Relaxed structures: Zr(0001) on Ta2C(01−11) (anti-CdI2 structure)

The metal film is strained to fit the substrate, and the learned potential PET-MAD placed it. DFT then relaxed the substrate's upper half and the film's two nearest planes, with the rest of the film rigid.

The strained film alone (48 Zr atoms), relaxed in r2SCAN+rVV10:
48
Lattice="-7.757 5.6171 0 -3.1028 -11.2343 0 0 0 28.6475" pbc="T T F"
Zr -3.216 -11.033 14.606
Zr -4.558 -4.819 15.166
Zr -1.763 -5.215 15.33
Zr -1.673 -2.106 15.291
Zr -2.887 1.06 15.337
Zr -6.233 3.566 15.311
Zr -3.269 -8.303 15.368
Zr -8.126 -4.856 15.386
Zr -4.477 -1.767 15.442
Zr -6.451 0.584 15.392
Zr -7.662 -1.993 15.461
Zr -6.272 -7.166 15.756
Zr -3.216 -10.758 17.642
Zr -3.394 -6.487 17.62
Zr -6.05 -4.676 17.699
Zr -3.136 -3.601 17.717
Zr -5.109 1.58 17.708
Zr -2.858 -0.602 17.802
Zr -7.912 3.058 17.824
Zr -8.895 -3.086 17.882
Zr -5.885 -1.656 17.939
Zr -8.149 0.075 17.945
Zr -5.446 -8.634 18.017
Zr -8.33 -6.539 17.972
Zr -3.806 -8.63 20.538
Zr -6.392 -6.758 20.538
Zr -3.677 -5.354 20.538
Zr -8.978 -4.886 20.538
Zr -6.263 -3.481 20.538
Zr -3.548 -2.077 20.538
Zr -8.848 -1.609 20.538
Zr -0.833 -0.673 20.538
Zr -6.134 -0.205 20.538
Zr -3.419 1.2 20.538
Zr -8.719 1.668 20.538
Zr -6.004 3.072 20.538
Zr -2.988 -10.347 23.107
Zr -5.573 -8.474 23.107
Zr -2.858 -7.07 23.107
Zr -8.159 -6.602 23.107
Zr -5.444 -5.198 23.107
Zr -2.729 -3.793 23.107
Zr -8.03 -3.325 23.107
Zr -5.315 -1.921 23.107
Zr -2.6 -0.517 23.107
Zr -7.9 -0.049 23.107
Zr -5.185 1.356 23.107
Zr -7.771 3.228 23.107

The substrate's slab alone (24 C and 48 Ta atoms), relaxed in r2SCAN+rVV10:
72
Lattice="-7.757 5.6171 0 -3.1028 -11.2343 0 0 0 28.6475" pbc="T T F"
C -6.205 -8.689 5.5
C -3.103 -8.689 5.5
C -7.757 -3.072 5.5
C -4.654 -3.072 5.5
C -1.551 -3.072 5.5
C -6.205 2.546 5.5
Ta -9.308 -4.563 5.564
Ta -6.205 -4.563 5.564
Ta -3.102 -4.563 5.564
Ta -7.757 1.054 5.564
Ta -4.654 1.054 5.564
Ta -1.551 1.054 5.564
Ta -7.757 -7.21 5.847
Ta -4.654 -7.21 5.847
Ta -9.308 -1.592 5.847
Ta -6.206 -1.592 5.847
Ta -3.103 -1.592 5.847
Ta -7.757 4.025 5.847
Ta -6.206 -8.91 7.819
Ta -3.103 -8.91 7.819
Ta -7.757 -3.292 7.819
Ta -4.654 -3.292 7.819
Ta -1.552 -3.292 7.819
Ta -6.206 2.325 7.819
C -7.757 -7.378 7.987
C -4.654 -7.378 7.987
C -9.308 -1.761 7.987
C -6.206 -1.761 7.987
C -3.103 -1.761 7.987
C -7.757 3.856 7.987
Ta -9.308 -5.849 8.175
Ta -6.206 -5.849 8.175
Ta -3.103 -5.849 8.175
Ta -7.757 -0.232 8.175
Ta -4.654 -0.232 8.175
Ta -1.551 -0.232 8.175
Ta -7.757 -7.621 10.16
Ta -4.654 -7.621 10.16
Ta -9.308 -2.004 10.16
Ta -6.206 -2.004 10.16
Ta -3.103 -2.004 10.16
Ta -7.757 3.613 10.16
C -9.309 -6.092 10.347
C -6.206 -6.092 10.347
C -3.103 -6.092 10.347
C -7.757 -0.475 10.347
C -4.654 -0.475 10.347
C -1.551 -0.475 10.347
Ta -3.103 -10.178 10.515
Ta -7.757 -4.561 10.515
Ta -4.654 -4.561 10.515
Ta -1.551 -4.561 10.515
Ta -6.205 1.056 10.515
Ta -3.103 1.057 10.515
Ta -9.308 -6.261 12.488
Ta -6.205 -6.261 12.488
Ta -3.103 -6.261 12.488
Ta -7.757 -0.644 12.488
Ta -4.654 -0.644 12.488
Ta -1.551 -0.644 12.488
C -3.103 -10.399 12.834
Ta -4.654 -8.907 12.77
C -7.757 -4.781 12.834
C -4.654 -4.781 12.834
C -1.551 -4.781 12.834
Ta -9.309 -3.29 12.77
Ta -6.206 -3.29 12.77
Ta -3.103 -3.29 12.77
C -6.206 0.836 12.834
C -3.103 0.836 12.834
Ta -7.757 2.328 12.77
Ta -4.654 2.328 12.77

The strained film alone (48 Zr atoms), relaxed in r2SCAN+rVV10:
48
Lattice="-7.757 5.6171 0 -3.1028 -11.2343 0 0 0 28.6475" pbc="T T F"
Zr -3.646 -7.691 15.097
Zr -6.231 -5.818 15.097
Zr -3.516 -4.414 15.097
Zr -8.817 -3.946 15.097
Zr -6.102 -2.542 15.097
Zr -3.387 -1.137 15.097
Zr -8.688 -0.669 15.097
Zr -0.672 0.267 15.097
Zr -5.973 0.735 15.097
Zr -3.258 2.139 15.097
Zr -8.558 2.607 15.097
Zr -5.843 4.012 15.097
Zr -2.978 -9.251 17.556
Zr -5.563 -7.379 17.556
Zr -2.848 -5.974 17.556
Zr -8.149 -5.506 17.556
Zr -5.434 -4.102 17.556
Zr -2.719 -2.698 17.556
Zr -8.02 -2.23 17.556
Zr -5.305 -0.825 17.556
Zr -2.59 0.579 17.556
Zr -7.89 1.047 17.556
Zr -5.175 2.451 17.556
Zr -7.761 4.324 17.556
Zr -3.584 -7.763 20.247
Zr -6.17 -5.891 20.247
Zr -3.455 -4.487 20.247
Zr -8.756 -4.019 20.247
Zr -6.041 -2.614 20.247
Zr -3.326 -1.21 20.247
Zr -8.627 -0.742 20.247
Zr -0.611 0.194 20.247
Zr -5.912 0.662 20.247
Zr -3.197 2.067 20.247
Zr -8.497 2.535 20.247
Zr -5.782 3.939 20.247
Zr -2.766 -9.48 22.816
Zr -5.351 -7.607 22.816
Zr -2.636 -6.203 22.816
Zr -7.937 -5.735 22.816
Zr -5.222 -4.331 22.816
Zr -2.507 -2.926 22.816
Zr -7.808 -2.458 22.816
Zr -5.093 -1.054 22.816
Zr -2.378 0.35 22.816
Zr -7.678 0.818 22.816
Zr -4.963 2.223 22.816
Zr -7.549 4.095 22.816
